Relaxed crystal structures

CrRhPt2 (P3121), relaxed in r2SCAN:
{"group": "P3_121", "cell": {"a": 5.452, "c": 6.687}, "sites": [["Cr", "3a", 0.33, 0, "1/3"], ["Rh", "3a", 0.8376, 0, "1/3"], ["Pt", "6c", 0.3354, 0.4993, 0.3307]]}

CrIr2Pt (P3121), relaxed in r2SCAN:
{"group": "P3_121", "cell": {"a": 5.42, "c": 6.641}, "sites": [["Cr", "3a", 0.3384, 0, "1/3"], ["Pt", "3a", 0.8317, 0, "1/3"], ["Ir", "6c", 0.3329, 0.5034, 0.3342]]}
